Relaxed structures from a DFT study of these cases:
- RuO4 adsorbed on a full inhibitor layer of 3-hexyne (bound by hexyne → C6H9* + ½ H2; 2.7 per nm²) on bare Cu(111)
- the reaction RuO4 → RuO3* + O* at a full inhibitor layer of 3-hexyne (bound by hexyne → C6H9* + ½ H2; 2.7 per nm²) on bare Cu(111)
- RuO4 adsorbed on a full inhibitor layer of 3-hexyne (bound by hexyne → C6H9* + ½ H2; 2.7 per nm²), less one molecule per cell, on bare Cu(111)
- the reaction RuO4 → RuO3* + O* at a full inhibitor layer of 3-hexyne (bound by hexyne → C6H9* + ½ H2; 2.7 per nm²), less one molecule per cell, on bare Cu(111)

They can include metastable forms and reference structures, such as a clean host or a free molecule. Learned potentials proposed many of the starting structures, and made any amorphous part.

A slab (C24Cu108H36O4Ru), relaxed in r2SCAN+rVV10 with the first 54 atoms held:
173
Lattice="13.0813 0 0 -6.5407 11.3288 0 0 0 25" pbc="T T F"
Cu 2.907 0 6
Cu 7.267 0 6
Cu 11.628 0 6
Cu 0.727 1.259 6
Cu 5.087 1.259 6
Cu 9.448 1.259 6
Cu -1.454 2.518 6
Cu 2.907 2.518 6
Cu 7.267 2.518 6
Cu 0.727 3.776 6
Cu 5.087 3.776 6
Cu 9.448 3.776 6
Cu -1.454 5.035 6
Cu 2.907 5.035 6
Cu 7.267 5.035 6
Cu -3.634 6.294 6
Cu 0.727 6.294 6
Cu 5.087 6.294 6
Cu -1.454 7.553 6
Cu 2.907 7.553 6
Cu 7.267 7.553 6
Cu -3.634 8.811 6
Cu 0.727 8.811 6
Cu 5.087 8.811 6
Cu -5.814 10.07 6
Cu -1.453 10.07 6
Cu 2.907 10.07 6
Cu 1.454 0 8.056
Cu 5.814 0 8.056
Cu 10.174 0 8.056
Cu -0.727 1.259 8.056
Cu 3.634 1.259 8.056
Cu 7.994 1.259 8.056
Cu 1.454 2.518 8.056
Cu 5.814 2.518 8.056
Cu 10.174 2.518 8.056
Cu -0.727 3.776 8.056
Cu 3.634 3.776 8.056
Cu 7.994 3.776 8.056
Cu -2.907 5.035 8.056
Cu 1.454 5.035 8.056
Cu 5.814 5.035 8.056
Cu -0.727 6.294 8.056
Cu 3.634 6.294 8.056
Cu 7.994 6.294 8.056
Cu -2.907 7.553 8.056
Cu 1.454 7.553 8.056
Cu 5.814 7.553 8.056
Cu -5.087 8.811 8.056
Cu -0.727 8.811 8.056
Cu 3.634 8.811 8.056
Cu -2.907 10.07 8.056
Cu 1.454 10.07 8.056
Cu 5.814 10.07 8.056
Cu 2.176 1.238 10.046
Cu 6.527 1.247 10.074
Cu 10.891 1.208 10.098
Cu 0.004 2.513 10.09
Cu 4.37 2.511 10.078
Cu 8.737 2.501 10.079
Cu 2.159 3.771 10.068
Cu 6.521 3.812 10.099
Cu 10.888 3.795 10.098
Cu -0.009 5.039 10.112
Cu 8.692 5.019 10.12
Cu -2.167 6.278 10.114
Cu 2.168 6.289 10.069
Cu 6.535 6.285 10.123
Cu 4.372 7.532 10.098
Cu -4.356 7.552 10.095
Cu -2.158 8.809 10.071
Cu 2.149 8.804 10.102
Cu -4.362 10.032 10.125
Cu 4.388 10.042 10.13
Cu -0.009 10.057 10.135
Cu 2.175 11.314 10.083
Cu 6.544 11.299 10.099
Cu 4.332 5.022 10.16
Cu 0 7.546 10.169
Cu 6.546 8.797 10.171
Cu -2.205 11.325 10.155
Cu 2.894 2.523 12.018
Cu 7.258 2.543 11.975
Cu 11.607 2.481 12.019
Cu 0.746 1.315 12.08
Cu -3.596 6.256 12.085
Cu 2.885 7.558 12.069
Cu -3.542 8.786 12.149
Cu 2.92 10.028 12.074
Cu 0.717 11.326 12.098
Cu 2.823 0.029 12.17
Cu 9.503 1.2 12.164
Cu 5.027 1.255 12.174
Cu 0.716 3.706 12.16
Cu 5.026 3.779 12.207
Cu 9.487 3.756 12.156
Cu -1.453 5.007 12.228
Cu 2.809 5.027 12.158
Cu 4.981 6.223 12.207
Cu 0.762 6.34 12.19
Cu -1.483 7.501 12.173
Cu 7.412 7.523 12.196
Cu 5.078 8.752 12.223
Cu -1.492 10.161 12.193
Cu 5.116 11.3 12.197
Cu 7.215 5.113 12.314
Cu 0.744 8.83 12.295
Cu 7.309 9.977 12.26
O 8.102 3.687 13.534
O 8.111 0.978 13.565
O 5.72 2.444 13.559
C 1.363 0.216 13.683
C 1.313 5.009 13.721
C 6.566 6.62 13.748
C -2.058 8.78 13.71
C 6.588 11.205 13.744
C -0.002 4.745 13.806
C 5.394 7.376 13.756
C -0.754 9.105 13.812
C 11.891 0.077 14.329
H -1.748 3.705 14.356
C -1.257 4.672 14.363
C 0.47 9.194 14.438
H 3.682 8.361 14.507
H 0.928 10.181 14.488
H 4.705 10.545 14.455
Ru 7.311 2.329 14.646
H 3.072 4.195 14.637
C 4.739 8.165 14.661
H -3.861 9.428 14.666
H 3.225 0.205 14.78
H 2.321 1.677 14.845
C 2.204 0.585 14.898
H 10.55 1.666 14.902
C 2.257 4.877 14.909
H 7.888 5.377 14.922
C -3.005 8.79 14.903
H -0.798 2.074 15.011
H 2.745 5.849 15.046
H -3.433 7.787 14.978
H 5.593 4.369 15.134
C 7.009 6.004 15.067
H -1.463 6.666 15.146
C 11.545 1.283 15.15
H 0.636 7.167 15.158
H -2.921 5.665 15.257
C -1.832 5.661 15.329
C 0.963 8.171 15.421
H 2.05 8.169 15.481
H 7.316 6.842 15.708
H 6.391 9.026 15.74
C 5.92 5.199 15.769
C 5.372 8.678 15.921
H 5.039 5.812 15.969
H 1.099 3.454 16.072
H 11.525 1.02 16.215
C 1.601 4.417 16.203
C -2.374 9.202 16.226
H -1.908 10.188 16.159
C 1.636 0.194 16.255
O 7.35 2.224 16.316
H -5.067 10.446 16.324
H 0.682 0.684 16.442
H -1.571 5.377 16.356
H 0.588 8.405 16.425
H 4.803 9.502 16.355
H 0.855 5.135 16.548
H -1.605 8.492 16.531
H 6.284 4.785 16.71
H 5.426 7.887 16.679
H 2.328 0.482 17.048
H 2.352 4.303 16.987
H -3.128 9.233 17.014

A slab (C24Cu108H36O4Ru), relaxed in r2SCAN+rVV10 with the first 54 atoms held:
173
Lattice="13.0813 0 0 -6.5407 11.3288 0 0 0 25" pbc="T T F"
Cu 2.907 0 6
Cu 7.267 0 6
Cu 11.628 0 6
Cu 0.727 1.259 6
Cu 5.087 1.259 6
Cu 9.448 1.259 6
Cu -1.454 2.518 6
Cu 2.907 2.518 6
Cu 7.267 2.518 6
Cu 0.727 3.776 6
Cu 5.087 3.776 6
Cu 9.448 3.776 6
Cu -1.454 5.035 6
Cu 2.907 5.035 6
Cu 7.267 5.035 6
Cu -3.634 6.294 6
Cu 0.727 6.294 6
Cu 5.087 6.294 6
Cu -1.454 7.553 6
Cu 2.907 7.553 6
Cu 7.267 7.553 6
Cu -3.634 8.811 6
Cu 0.727 8.811 6
Cu 5.087 8.811 6
Cu -5.814 10.07 6
Cu -1.453 10.07 6
Cu 2.907 10.07 6
Cu 1.454 0 8.056
Cu 5.814 0 8.056
Cu 10.174 0 8.056
Cu -0.727 1.259 8.056
Cu 3.634 1.259 8.056
Cu 7.994 1.259 8.056
Cu 1.454 2.518 8.056
Cu 5.814 2.518 8.056
Cu 10.174 2.518 8.056
Cu -0.727 3.776 8.056
Cu 3.634 3.776 8.056
Cu 7.994 3.776 8.056
Cu -2.907 5.035 8.056
Cu 1.454 5.035 8.056
Cu 5.814 5.035 8.056
Cu -0.727 6.294 8.056
Cu 3.634 6.294 8.056
Cu 7.994 6.294 8.056
Cu -2.907 7.553 8.056
Cu 1.454 7.553 8.056
Cu 5.814 7.553 8.056
Cu -5.087 8.811 8.056
Cu -0.727 8.811 8.056
Cu 3.634 8.811 8.056
Cu -2.907 10.07 8.056
Cu 1.454 10.07 8.056
Cu 5.814 10.07 8.056
Cu 4.343 0.006 10.141
Cu 2.155 1.243 10.128
Cu 10.879 1.229 10.077
Cu 6.52 1.259 10.077
Cu 0.008 2.496 10.119
Cu 4.344 2.518 10.097
Cu 8.742 2.506 10.073
Cu 2.175 3.732 10.116
Cu -2.183 3.79 10.1
Cu 6.517 3.816 10.089
Cu 0.003 5.02 10.112
Cu 8.693 5.022 10.123
Cu -2.158 6.276 10.122
Cu 2.16 6.277 10.064
Cu 6.535 6.281 10.134
Cu 4.363 7.525 10.105
Cu -4.356 7.559 10.095
Cu -2.154 8.804 10.074
Cu 2.143 8.805 10.099
Cu 6.52 8.767 10.109
Cu 4.37 10.022 10.095
Cu -4.325 10.065 10.119
Cu -0.004 10.065 10.128
Cu 2.171 11.32 10.083
Cu 6.539 11.307 10.066
Cu 4.323 5.023 10.156
Cu -0.003 7.541 10.173
Cu 11.584 2.452 12.045
Cu 7.292 2.579 11.96
Cu 7.289 9.999 12.024
Cu 7.271 0.016 12.103
Cu 9.494 3.776 12.145
Cu -3.594 6.28 12.079
Cu 2.861 7.548 12.052
Cu 2.904 10.027 12.075
Cu 5.046 11.269 12.076
Cu 2.87 0.001 12.241
Cu 0.594 1.167 12.186
Cu 9.498 1.209 12.18
Cu 5.073 1.263 12.161
Cu 2.919 2.502 12.197
Cu 0.712 3.656 12.166
Cu 5.045 3.823 12.184
Cu -1.447 4.991 12.216
Cu 2.799 5.02 12.164
Cu 4.969 6.246 12.201
Cu 0.746 6.326 12.194
Cu -1.483 7.51 12.196
Cu 7.399 7.557 12.196
Cu -3.547 8.802 12.164
Cu 5.067 8.82 12.235
Cu -1.466 10.162 12.158
Cu 7.234 5.149 12.342
Cu 0.737 8.831 12.281
O 5.857 2.538 13.463
O 8.137 1 13.588
O 8.198 3.774 13.581
C 1.287 5.003 13.726
C 5.416 7.434 13.712
C -2.085 8.864 13.717
C -0.021 4.722 13.812
C 6.525 6.618 13.756
C -0.765 9.124 13.791
C 1.736 0.777 13.889
C 2.907 1.408 13.893
H 6.666 10.78 14.159
C 0.465 0.477 14.288
C -1.287 4.612 14.339
H -1.717 3.614 14.386
C 4.781 8.417 14.439
H 3.699 8.501 14.362
C 0.467 9.199 14.408
H 0.933 10.183 14.468
Ru 7.386 2.399 14.636
H 2.948 4.136 14.744
H -3.687 9.813 14.764
C 2.229 4.944 14.922
H 2.829 5.86 14.912
H -3.644 8.083 14.941
C -3.004 8.972 14.932
H 4.601 0.68 14.97
H 11.682 1.261 15.037
H 7.788 5.404 15.019
H -1.609 6.64 14.98
C 3.799 1.414 15.118
H -3.03 5.592 15.097
C 6.93 6.067 15.116
H 0.543 7.18 15.133
H -0.017 2.358 15.198
H 4.321 2.371 15.164
H 5.431 4.513 15.215
C -1.946 5.633 15.219
C -0.328 1.316 15.251
H 2.037 8.084 15.382
C 0.949 8.159 15.377
H 6.504 9.182 15.492
C 5.418 9.129 15.595
H 7.249 6.927 15.72
H 5.023 10.139 15.712
C 5.796 5.34 15.834
H 4.954 6.01 16.02
H -0.17 0.964 16.277
O 7.341 2.332 16.309
H 0.976 3.84 16.316
C 1.567 4.756 16.281
H -1.719 5.429 16.273
C -2.301 9.135 16.274
H -1.655 10.015 16.283
H 2.553 0.179 16.411
C 3.061 1.145 16.423
H 0.635 8.421 16.394
H 0.903 5.586 16.526
H -1.689 8.265 16.51
H 5.206 8.588 16.526
H 2.309 1.913 16.609
H 6.138 4.926 16.783
H 2.331 4.692 17.06
H -3.038 9.251 17.071
H 3.764 1.15 17.259

A slab (C24Cu108H36), relaxed in r2SCAN+rVV10 with the first 54 atoms held:
168
Lattice="13.0813 0 0 -6.5407 11.3288 0 0 0 25" pbc="T T F"
Cu 2.907 0 6
Cu 7.267 0 6
Cu 11.628 0 6
Cu 0.727 1.259 6
Cu 5.087 1.259 6
Cu 9.448 1.259 6
Cu -1.454 2.518 6
Cu 2.907 2.518 6
Cu 7.267 2.518 6
Cu 0.727 3.776 6
Cu 5.087 3.776 6
Cu 9.448 3.776 6
Cu -1.454 5.035 6
Cu 2.907 5.035 6
Cu 7.267 5.035 6
Cu -3.634 6.294 6
Cu 0.727 6.294 6
Cu 5.087 6.294 6
Cu -1.454 7.553 6
Cu 2.907 7.553 6
Cu 7.267 7.553 6
Cu -3.634 8.811 6
Cu 0.727 8.811 6
Cu 5.087 8.811 6
Cu -5.814 10.07 6
Cu -1.453 10.07 6
Cu 2.907 10.07 6
Cu 1.454 0 8.056
Cu 5.814 0 8.056
Cu 10.174 0 8.056
Cu -0.727 1.259 8.056
Cu 3.634 1.259 8.056
Cu 7.994 1.259 8.056
Cu 1.454 2.518 8.056
Cu 5.814 2.518 8.056
Cu 10.174 2.518 8.056
Cu -0.727 3.776 8.056
Cu 3.634 3.776 8.056
Cu 7.994 3.776 8.056
Cu -2.907 5.035 8.056
Cu 1.454 5.035 8.056
Cu 5.814 5.035 8.056
Cu -0.727 6.294 8.056
Cu 3.634 6.294 8.056
Cu 7.994 6.294 8.056
Cu -2.907 7.553 8.056
Cu 1.454 7.553 8.056
Cu 5.814 7.553 8.056
Cu -5.087 8.811 8.056
Cu -0.727 8.811 8.056
Cu 3.634 8.811 8.056
Cu -2.907 10.07 8.056
Cu 1.454 10.07 8.056
Cu 5.814 10.07 8.056
Cu 2.152 1.246 10.126
Cu 10.887 1.233 10.071
Cu 6.515 1.27 10.086
Cu 0.003 2.491 10.142
Cu 4.344 2.518 10.056
Cu 8.719 2.504 10.084
Cu 2.165 3.74 10.111
Cu -2.175 3.777 10.098
Cu 6.54 3.791 10.102
Cu -0.009 5.024 10.128
Cu 4.315 5.035 10.123
Cu 8.704 5.024 10.099
Cu -2.157 6.274 10.135
Cu 2.157 6.289 10.069
Cu 6.523 6.286 10.095
Cu 4.364 7.533 10.121
Cu -4.349 7.55 10.1
Cu -2.153 8.802 10.076
Cu 2.146 8.817 10.112
Cu 6.527 8.764 10.113
Cu 4.373 10.019 10.119
Cu -4.329 10.06 10.115
Cu -0.005 10.066 10.108
Cu -2.192 11.323 10.101
Cu 2.178 11.319 10.078
Cu 6.531 11.312 10.089
Cu 0 7.552 10.185
Cu 7.287 9.999 12.036
Cu 7.277 0.085 12.077
Cu 5.092 1.315 12.12
Cu 9.428 1.256 12.135
Cu 11.569 2.436 12.079
Cu 7.261 2.548 12.124
Cu 9.407 3.747 12.108
Cu 5.091 3.786 12.086
Cu 9.467 6.222 12.107
Cu 2.868 7.579 12.067
Cu 2.89 10.093 12.115
Cu -1.45 10.17 12.136
Cu 5.039 11.288 12.115
Cu 0.652 1.163 12.234
Cu 2.979 2.552 12.16
Cu 0.713 3.652 12.173
Cu 2.793 5.035 12.156
Cu 7.229 5.072 12.197
Cu 4.959 6.216 12.195
Cu 0.739 6.341 12.198
Cu -1.492 7.496 12.203
Cu 7.399 7.53 12.186
Cu -3.548 8.779 12.163
Cu -3.633 11.298 12.173
Cu -1.481 4.961 12.252
Cu 5.09 8.802 12.277
Cu 0.74 8.87 12.281
C 1.303 5.012 13.722
C 6.556 6.381 13.664
C 5.563 7.334 13.709
C -2.091 8.86 13.712
C 2.055 0.858 13.842
C 3.28 1.385 13.771
C -0.006 4.72 13.807
C -0.775 9.139 13.779
C 0.802 0.592 14.329
H -6.077 10.889 14.265
H -1.69 3.627 14.441
C -1.26 4.624 14.371
C 0.459 9.268 14.384
C 5.074 8.367 14.479
H 4.001 8.54 14.5
H 0.868 10.275 14.457
H 7.709 4.898 14.733
H 4.898 0.483 14.835
H 4.928 2.22 14.842
H 2.917 4.107 14.775
H -3.683 9.803 14.775
C 4.253 1.365 14.937
C 2.246 4.962 14.92
H 2.897 5.841 14.865
C -2.997 8.963 14.937
C 6.984 5.688 14.953
H -1.511 6.659 15.01
H 0.696 7.245 15.042
H -3.636 8.072 14.951
H 5.276 4.392 15.114
H 12.071 1.342 15.198
H 0.314 2.51 15.154
H -2.951 5.656 15.197
C 0.07 1.462 15.31
C -1.861 5.663 15.273
C 1.024 8.243 15.323
H 2.115 8.254 15.315
H 6.948 9.004 15.328
H 7.511 6.436 15.564
C 5.882 9.013 15.566
C 5.817 5.107 15.74
H 5.567 10.042 15.747
H 5.112 5.886 16.039
H 0.339 1.194 16.34
C 3.571 1.367 16.3
C 1.594 4.877 16.296
H -1.593 5.464 16.319
C -2.289 9.129 16.276
H -1.639 10.006 16.278
H 2.941 0.484 16.427
H 2.936 2.248 16.416
H 0.986 3.978 16.403
H 0.697 8.44 16.352
H 0.951 5.735 16.494
H -1.676 8.259 16.515
H 5.753 8.463 16.508
H 6.165 4.589 16.636
H 4.312 1.373 17.102
H 2.367 4.851 17.068
H -3.024 9.252 17.075

A slab (C24Cu108H36O4Ru), relaxed in r2SCAN+rVV10 with the first 54 atoms held:
173
Lattice="13.0813 0 0 -6.5407 11.3288 0 0 0 25" pbc="T T F"
Cu 2.907 0 6
Cu 7.267 0 6
Cu 11.628 0 6
Cu 0.727 1.259 6
Cu 5.087 1.259 6
Cu 9.448 1.259 6
Cu -1.454 2.518 6
Cu 2.907 2.518 6
Cu 7.267 2.518 6
Cu 0.727 3.776 6
Cu 5.087 3.776 6
Cu 9.448 3.776 6
Cu -1.454 5.035 6
Cu 2.907 5.035 6
Cu 7.267 5.035 6
Cu -3.634 6.294 6
Cu 0.727 6.294 6
Cu 5.087 6.294 6
Cu -1.454 7.553 6
Cu 2.907 7.553 6
Cu 7.267 7.553 6
Cu -3.634 8.811 6
Cu 0.727 8.811 6
Cu 5.087 8.811 6
Cu -5.814 10.07 6
Cu -1.453 10.07 6
Cu 2.907 10.07 6
Cu 1.454 0 8.056
Cu 5.814 0 8.056
Cu 10.174 0 8.056
Cu -0.727 1.259 8.056
Cu 3.634 1.259 8.056
Cu 7.994 1.259 8.056
Cu 1.454 2.518 8.056
Cu 5.814 2.518 8.056
Cu 10.174 2.518 8.056
Cu -0.727 3.776 8.056
Cu 3.634 3.776 8.056
Cu 7.994 3.776 8.056
Cu -2.907 5.035 8.056
Cu 1.454 5.035 8.056
Cu 5.814 5.035 8.056
Cu -0.727 6.294 8.056
Cu 3.634 6.294 8.056
Cu 7.994 6.294 8.056
Cu -2.907 7.553 8.056
Cu 1.454 7.553 8.056
Cu 5.814 7.553 8.056
Cu -5.087 8.811 8.056
Cu -0.727 8.811 8.056
Cu 3.634 8.811 8.056
Cu -2.907 10.07 8.056
Cu 1.454 10.07 8.056
Cu 5.814 10.07 8.056
Cu 2.185 1.247 10.07
Cu 10.885 1.213 10.092
Cu 6.547 1.262 10.105
Cu 0.007 2.505 10.084
Cu 4.353 2.51 10.056
Cu 8.72 2.495 10.106
Cu 2.168 3.749 10.091
Cu -2.177 3.785 10.064
Cu 6.534 3.776 10.133
Cu -0.015 5.035 10.116
Cu 4.329 5.024 10.13
Cu 8.694 5.027 10.084
Cu -2.167 6.275 10.118
Cu 2.16 6.287 10.062
Cu 6.517 6.295 10.079
Cu 4.36 7.537 10.099
Cu 8.72 7.55 10.091
Cu -2.156 8.802 10.07
Cu 2.152 8.821 10.122
Cu -4.373 10.032 10.116
Cu -2.212 11.3 10.118
Cu 2.16 11.315 10.105
Cu 6.531 11.299 10.095
Cu 0.002 7.555 10.167
Cu 6.541 8.794 10.17
Cu 4.365 10.033 10.164
Cu -0.014 10.079 10.159
Cu 5.053 1.24 12.046
Cu 11.61 2.497 12.006
Cu 0.751 1.313 12.084
Cu 2.921 2.518 12.122
Cu 0.718 3.696 12.144
Cu 5.047 3.788 12.141
Cu 9.466 3.79 12.063
Cu 2.78 5.054 12.136
Cu 9.466 6.231 12.098
Cu 2.877 7.563 12.061
Cu -3.555 8.776 12.13
Cu 2.807 -0.001 12.154
Cu 7.21 0.086 12.244
Cu 9.507 1.293 12.191
Cu 7.327 2.606 12.178
Cu -1.465 4.997 12.238
Cu 7.234 5.111 12.17
Cu 4.959 6.203 12.185
Cu 0.743 6.344 12.191
Cu -1.497 7.481 12.169
Cu 7.401 7.523 12.193
Cu 5.083 8.718 12.239
Cu 2.903 10.025 12.18
Cu -1.516 10.152 12.211
Cu 5.135 11.309 12.197
Cu 0.692 8.825 12.284
Cu 7.292 9.974 12.252
O 8.782 0.004 13.347
O 4.428 2.542 13.586
C 1.366 0.205 13.686
C 1.324 4.984 13.706
C 6.563 6.388 13.652
C 5.501 7.288 13.738
C -2.14 8.739 13.704
C 0.005 4.727 13.782
C -0.828 8.995 13.834
C 6.597 11.187 13.78
O 7.369 2.734 14.113
Ru 5.976 1.663 14.339
C 11.909 0.049 14.362
H -1.714 3.656 14.35
C -1.247 4.634 14.351
C 0.397 9.073 14.443
H 4.688 10.537 14.438
H 0.853 10.058 14.508
H 3.069 4.138 14.608
H 7.727 4.87 14.673
C 5.02 8.147 14.687
H 3.975 8.442 14.659
H -3.946 9.338 14.689
H 3.234 0.046 14.768
H 2.46 1.582 14.824
C 2.248 0.507 14.888
H 10.545 1.615 14.913
C 2.265 4.828 14.891
C 7.016 5.664 14.915
H -3.527 7.675 14.889
C -3.095 8.681 14.891
H -0.802 2.049 15.043
H 2.761 5.792 15.048
H 5.33 4.338 15.148
H -1.507 6.623 15.127
H 0.598 7.032 15.13
C 11.544 1.254 15.173
H -2.913 5.566 15.309
C -1.823 5.606 15.334
H 2.058 8.013 15.289
O 5.721 0.426 15.449
C 0.969 8.029 15.353
H 7.567 6.404 15.512
H 6.897 8.739 15.534
C 5.882 5.069 15.742
C 5.859 8.598 15.843
H 1.1 3.389 16.021
H 5.176 5.832 16.073
H 11.52 0.987 16.237
C 1.607 4.345 16.176
C -2.483 9.001 16.248
C 1.673 0.179 16.258
H 5.5 9.532 16.275
H -2.044 9.999 16.26
H 0.757 0.739 16.45
H -1.504 5.348 16.352
H 0.707 8.276 16.39
H -5.1 10.448 16.359
H 0.868 5.059 16.544
H -1.696 8.29 16.504
H 6.281 4.557 16.62
H 5.856 7.845 16.641
H 2.399 0.441 17.03
H 2.361 4.204 16.953
H -3.248 8.944 17.026

A slab (C24Cu108H36O4Ru, net moment 1 μB), relaxed in r2SCAN+rVV10 with the first 54 atoms held:
173
Lattice="13.0813 0 0 -6.5407 11.3288 0 0 0 25" pbc="T T F"
Cu 2.907 0 6
Cu 7.267 0 6
Cu 11.628 0 6
Cu 0.727 1.259 6
Cu 5.087 1.259 6
Cu 9.448 1.259 6
Cu -1.454 2.518 6
Cu 2.907 2.518 6
Cu 7.267 2.518 6
Cu 0.727 3.776 6
Cu 5.087 3.776 6
Cu 9.448 3.776 6
Cu -1.454 5.035 6
Cu 2.907 5.035 6
Cu 7.267 5.035 6
Cu -3.634 6.294 6
Cu 0.727 6.294 6
Cu 5.087 6.294 6
Cu -1.454 7.553 6
Cu 2.907 7.553 6
Cu 7.267 7.553 6
Cu -3.634 8.811 6
Cu 0.727 8.811 6
Cu 5.087 8.811 6
Cu -5.814 10.07 6
Cu -1.453 10.07 6
Cu 2.907 10.07 6
Cu 1.454 0 8.056
Cu 5.814 0 8.056
Cu 10.174 0 8.056
Cu -0.727 1.259 8.056
Cu 3.634 1.259 8.056
Cu 7.994 1.259 8.056
Cu 1.454 2.518 8.056
Cu 5.814 2.518 8.056
Cu 10.174 2.518 8.056
Cu -0.727 3.776 8.056
Cu 3.634 3.776 8.056
Cu 7.994 3.776 8.056
Cu -2.907 5.035 8.056
Cu 1.454 5.035 8.056
Cu 5.814 5.035 8.056
Cu -0.727 6.294 8.056
Cu 3.634 6.294 8.056
Cu 7.994 6.294 8.056
Cu -2.907 7.553 8.056
Cu 1.454 7.553 8.056
Cu 5.814 7.553 8.056
Cu -5.087 8.811 8.056
Cu -0.727 8.811 8.056
Cu 3.634 8.811 8.056
Cu -2.907 10.07 8.056
Cu 1.454 10.07 8.056
Cu 5.814 10.07 8.056
Cu 2.184 1.247 10.07
Cu 10.883 1.213 10.093
Cu 6.548 1.264 10.108
Cu 0.007 2.505 10.084
Cu 4.351 2.51 10.054
Cu 8.719 2.496 10.107
Cu -2.178 3.785 10.065
Cu 2.167 3.751 10.09
Cu 6.534 3.776 10.132
Cu -0.016 5.036 10.116
Cu 4.329 5.025 10.13
Cu 8.694 5.028 10.084
Cu -2.168 6.275 10.117
Cu 2.159 6.287 10.061
Cu 6.517 6.296 10.08
Cu 4.36 7.537 10.099
Cu 8.72 7.55 10.092
Cu -2.156 8.802 10.071
Cu 2.151 8.82 10.12
Cu -4.373 10.032 10.116
Cu -2.212 11.299 10.115
Cu 2.158 11.316 10.107
Cu 6.53 11.299 10.096
Cu 0.001 7.555 10.166
Cu 6.541 8.795 10.17
Cu 4.365 10.033 10.161
Cu -0.013 10.08 10.161
Cu 5.047 1.236 12.04
Cu 11.61 2.496 12.006
Cu 0.749 1.312 12.085
Cu 2.917 2.518 12.116
Cu 0.716 3.696 12.143
Cu 5.049 3.786 12.139
Cu 9.467 3.789 12.066
Cu 2.78 5.054 12.135
Cu 9.466 6.232 12.098
Cu 2.877 7.56 12.06
Cu -3.556 8.776 12.132
Cu 9.505 1.292 12.195
Cu 7.332 2.614 12.183
Cu -1.467 4.996 12.239
Cu 7.235 5.111 12.17
Cu 4.961 6.204 12.185
Cu 0.742 6.343 12.19
Cu -1.497 7.481 12.168
Cu 7.4 7.524 12.194
Cu 5.084 8.717 12.237
Cu 2.905 10.018 12.173
Cu -1.517 10.151 12.214
Cu -3.736 11.326 12.152
Cu 5.133 11.308 12.198
Cu 7.2 0.093 12.264
Cu 0.692 8.825 12.285
Cu 7.29 9.974 12.252
O 2.248 11.318 13.339
O 4.41 2.55 13.583
C 1.367 0.206 13.688
C 1.323 4.984 13.705
C 6.564 6.386 13.652
C 5.503 7.287 13.741
C -2.14 8.737 13.704
C 0.005 4.724 13.783
C -0.826 8.987 13.834
C 6.598 11.188 13.783
O 7.403 2.71 14.114
Ru 5.953 1.681 14.326
C 11.909 0.044 14.364
H -1.713 3.651 14.352
C -1.246 4.63 14.353
C 0.396 9.071 14.444
H 4.694 10.528 14.439
H 0.841 10.06 14.519
H 3.068 4.14 14.606
H 7.719 4.854 14.664
C 5.024 8.143 14.693
H 3.98 8.442 14.666
H -3.941 9.34 14.693
H 3.237 0.054 14.769
H 2.456 1.586 14.827
C 2.249 0.51 14.89
H 10.537 1.604 14.914
C 2.266 4.831 14.889
C 7.016 5.654 14.91
H -3.521 7.678 14.901
C -3.09 8.684 14.896
H 2.764 5.794 15.042
H -0.811 2.044 15.052
H 5.324 4.338 15.146
H -1.506 6.618 15.132
H 0.603 7.029 15.128
C 11.537 1.246 15.177
H -2.914 5.562 15.309
C -1.824 5.601 15.337
H 2.062 8.012 15.285
C 0.973 8.026 15.351
O 5.779 0.436 15.464
H 7.576 6.388 15.508
H 6.903 8.734 15.536
C 5.882 5.064 15.74
C 5.866 8.593 15.847
H 1.103 3.395 16.026
H 5.181 5.829 16.077
H 11.51 0.976 16.24
C 1.611 4.351 16.177
C -2.47 9.014 16.246
H -2.022 10.009 16.245
C 1.677 0.179 16.26
H 5.507 9.525 16.282
H -1.507 5.34 16.355
H 0.713 8.273 16.388
H -5.088 10.446 16.362
H 0.757 0.732 16.452
H 0.872 5.067 16.544
H -1.687 8.299 16.505
H 6.282 4.546 16.614
H 5.866 7.838 16.644
H 2.402 0.446 17.031
H 2.366 4.213 16.953
H -3.231 8.969 17.028
